Relaxed structures from a DFT study of gaseous TiCl4(AsH3); name: (arsine)tetrachlorotitanium

They can include metastable forms and fragments. An ion may have rearranged or come apart. Learned potentials proposed many of the starting structures.

The neutral form of TiCl4(AsH3) (1 As, 4 Cl, 3 H and 1 Ti atoms, singlet), relaxed in ωB97X-D3(BJ):
9
pbc="F F F"
Ti -0.025 -0.729 -1.103
Cl -1.048 -2.13 0.25
Cl -1.16 1.022 -1.803
Cl -0.072 -1.919 -2.935
Cl 2.153 -0.514 -0.884
As 0.028 0.769 1.168
H 0.703 0.21 2.388
H 0.697 2.113 1.128
H -1.276 1.179 1.792

The cation of TiCl4(AsH3) (1 As, 4 Cl, 3 H and 1 Ti atoms, charge +1, doublet), relaxed in ωB97X-D3(BJ):
9
pbc="F F F"
Ti -0.03 -0.879 -1.317
Cl -1.007 -1.906 0.336
Cl -1.055 1.021 -1.606
Cl -0.065 -2.047 -3.08
Cl 2.013 -0.441 -0.705
As 0.029 0.844 1.262
H 0.745 0.124 2.358
H 0.728 2.142 1.023
H -1.359 1.141 1.73

The anion of TiCl4(AsH3) (1 As, 4 Cl, 3 H and 1 Ti atoms, charge -1, doublet), relaxed in ωB97X-D3(BJ):
9
pbc="F F F"
Ti -0.035 -0.741 -1.132
Cl -1.302 -2.093 0.26
Cl -1.322 1.063 -1.806
Cl 0.051 -2.003 -3.056
Cl 2.254 -0.515 -0.828
As 0.058 0.754 1.155
H 0.767 0.229 2.382
H 0.727 2.11 1.154
H -1.198 1.195 1.871

The neutral form of TiCl3(AsH3) (1 As, 3 Cl, 3 H and 1 Ti atoms, doublet), relaxed in ωB97X-D3(BJ):
8
pbc="F F F"
Ti -1.13 -0.974 0.093
Cl -0.199 -2.332 -1.436
Cl -2.716 0.388 -0.656
Cl -0.737 -1.564 2.201
As 0.791 0.777 -0.017
H 1.055 1.431 -1.338
H 2.169 0.28 0.294
H 0.767 1.993 0.859

The cation of TiCl3(AsH3) (1 As, 3 Cl, 3 H and 1 Ti atoms, charge +1, singlet), relaxed in ωB97X-D3(BJ):
8
pbc="F F F"
Ti -0.876 -1.002 0.438
Cl -0.234 -2.566 -0.843
Cl -2.711 -0.038 -0.016
Cl -0.275 -1.08 2.472
As 0.733 0.838 -0.367
H 0.606 1.186 -1.812
H 2.18 0.516 -0.202
H 0.576 2.147 0.331

The anion of TiCl3(AsH3) (1 As, 3 Cl, 3 H and 1 Ti atoms, charge -1, triplet), relaxed in ωB97X-D3(BJ):
8
pbc="F F F"
Ti -0.941 -1.059 0.449
Cl -0.171 -2.733 -1.054
Cl -2.947 0.109 -0.066
Cl -0.201 -1.118 2.708
As 0.688 0.778 -0.33
H 0.682 1.294 -1.753
H 2.186 0.579 -0.264
H 0.704 2.15 0.309
